Relaxed structures from a DFT study of Ti(cyclo[CCHCHCHCH]) adsorbed on Al-terminated γ-TiAl(110)

They can include metastable forms and reference structures, such as a clean host or a free molecule. Learned potentials proposed many of the starting structures, and made any amorphous part.

A slab (Al48C5H4Ti37), relaxed in rev-vdW-DF2 with the first 48 atoms held:
94
Lattice="12.1905 0 0 -4.0635 11.2331 0 0 0 25" pbc="T T F"
Al 0 1.404 6
Al 4.064 1.404 6
Al 8.127 1.404 6
Al 0 4.212 6
Al 4.064 4.212 6
Al 8.127 4.212 6
Al 0 7.021 6
Al 4.064 7.021 6
Al 8.127 7.021 6
Al 0 9.829 6
Al 4.064 9.829 6
Al 8.127 9.829 6
Ti 2.032 0 7.404
Ti 6.095 0 7.404
Ti 10.159 0 7.404
Ti 2.032 2.808 7.404
Ti 6.095 2.808 7.404
Ti 10.159 2.808 7.404
Ti -2.032 5.617 7.404
Ti 2.032 5.617 7.404
Ti 6.095 5.617 7.404
Ti -2.032 8.425 7.404
Ti 2.032 8.425 7.404
Ti 6.095 8.425 7.404
Al 0 1.404 8.808
Al 4.064 1.404 8.808
Al 8.127 1.404 8.808
Al 0 4.212 8.808
Al 4.064 4.212 8.808
Al 8.127 4.212 8.808
Al 0 7.021 8.808
Al 4.064 7.021 8.808
Al 8.127 7.021 8.808
Al 0 9.829 8.808
Al 4.064 9.829 8.808
Al 8.127 9.829 8.808
Ti 2.032 0 10.212
Ti 6.095 0 10.212
Ti 10.159 0 10.212
Ti 2.032 2.808 10.212
Ti 6.095 2.808 10.212
Ti 10.159 2.808 10.212
Ti -2.032 5.617 10.212
Ti 2.032 5.617 10.212
Ti 6.095 5.617 10.212
Ti -2.032 8.425 10.212
Ti 2.032 8.425 10.212
Ti 6.095 8.425 10.212
Al -0.021 1.434 11.61
Al 8.143 1.415 11.611
Al 0.007 4.219 11.638
Al 4.054 4.189 11.636
Al 8.133 4.227 11.627
Al 0.002 7.041 11.643
Al 4.059 7.012 11.631
Al 8.131 7.018 11.632
Al 4.078 9.812 11.618
Al 8.098 9.805 11.612
Al 4.073 1.389 11.658
Al 0.006 9.841 11.672
Ti 6.134 2.794 13.026
Ti 10.15 2.838 13.031
Ti 2.042 5.604 13.041
Ti 6.073 5.604 13.034
Ti -2.015 5.655 13.05
Ti 6.107 8.408 13.04
Ti -2.196 11.221 12.981
Ti 2.171 11.226 13.041
Ti 6.084 11.23 12.991
Ti 2.027 2.758 13.103
Ti 2.05 8.448 13.062
Ti -2.065 8.473 13.111
Al 8.132 4.227 14.348
Al -0.093 1.438 14.376
Al 4.172 1.385 14.381
Al 8.174 1.417 14.368
Al -0.012 4.223 14.36
Al 4.075 4.19 14.364
Al 0.03 7.044 14.368
Al 4.072 7.015 14.362
Al 8.105 6.993 14.351
Al 4.127 9.818 14.383
Al 0.045 9.875 14.427
Al 7.943 9.782 14.655
Ti 2.039 0.133 15.591
C 8.518 10.131 16.529
H -2.04 8.609 16.798
H 11.63 0.893 17.007
C -2.441 9.591 17.043
C 0.299 0.226 17.097
C -1.787 10.561 17.844
C 1.462 0.49 17.875
H -0.825 10.446 18.342
H 1.686 1.409 18.414

A slab (Al48C5H4Ti37), relaxed in rev-vdW-DF2 with the first 48 atoms held:
94
Lattice="12.1905 0 0 -4.0635 11.2331 0 0 0 25" pbc="T T F"
Al 0 1.404 6
Al 4.064 1.404 6
Al 8.127 1.404 6
Al 0 4.212 6
Al 4.064 4.212 6
Al 8.127 4.212 6
Al 0 7.021 6
Al 4.064 7.021 6
Al 8.127 7.021 6
Al 0 9.829 6
Al 4.064 9.829 6
Al 8.127 9.829 6
Ti 2.032 0 7.404
Ti 6.095 0 7.404
Ti 10.159 0 7.404
Ti 2.032 2.808 7.404
Ti 6.095 2.808 7.404
Ti 10.159 2.808 7.404
Ti -2.032 5.617 7.404
Ti 2.032 5.617 7.404
Ti 6.095 5.617 7.404
Ti -2.032 8.425 7.404
Ti 2.032 8.425 7.404
Ti 6.095 8.425 7.404
Al 0 1.404 8.808
Al 4.064 1.404 8.808
Al 8.127 1.404 8.808
Al 0 4.212 8.808
Al 4.064 4.212 8.808
Al 8.127 4.212 8.808
Al 0 7.021 8.808
Al 4.064 7.021 8.808
Al 8.127 7.021 8.808
Al 0 9.829 8.808
Al 4.064 9.829 8.808
Al 8.127 9.829 8.808
Ti 2.032 0 10.212
Ti 6.095 0 10.212
Ti 10.159 0 10.212
Ti 2.032 2.808 10.212
Ti 6.095 2.808 10.212
Ti 10.159 2.808 10.212
Ti -2.032 5.617 10.212
Ti 2.032 5.617 10.212
Ti 6.095 5.617 10.212
Ti -2.032 8.425 10.212
Ti 2.032 8.425 10.212
Ti 6.095 8.425 10.212
Al 0.002 1.395 11.632
Al 4.069 1.386 11.634
Al 0.001 4.222 11.63
Al 4.061 4.181 11.612
Al 0.022 7.003 11.646
Al 4.049 7.013 11.587
Al 8.109 6.999 11.577
Al 0.009 9.823 11.645
Al 8.118 9.823 11.639
Al 4.051 9.87 11.607
Al 8.13 1.431 11.651
Al 8.153 4.247 11.693
Ti 10.159 0.004 13.048
Ti 2.054 2.76 13.016
Ti 10.19 2.834 13.046
Ti 2.083 5.598 13.012
Ti 5.996 5.609 12.992
Ti -2.043 8.384 12.955
Ti 2.118 8.438 12.996
Ti 5.966 8.447 12.968
Ti 6.082 0.003 13.063
Ti 6.089 2.816 13.095
Ti -2.029 11.175 13.078
Ti -1.994 5.691 13.259
Al 7.904 7.107 14.231
Al 0.125 4.165 14.297
Al -0.002 1.391 14.367
Al 4.063 1.373 14.38
Al 8.146 1.427 14.375
Al 4.048 4.191 14.36
Al 0.2 7.008 14.418
Al 4.052 7.019 14.358
Al 0.012 9.745 14.406
Al 8.091 9.796 14.372
Al 4.057 9.859 14.359
Al 8.094 4.25 14.501
Ti -2.129 7.839 15.518
C 8.944 5.691 15.808
H -1.209 4.904 16.311
C -1.965 5.665 16.481
C 8.203 6.748 16.526
H 7.125 6.924 16.452
C -1.923 6.624 17.529
C 9.022 7.3 17.551
H -1.089 6.786 18.209
H 8.715 8.07 18.258
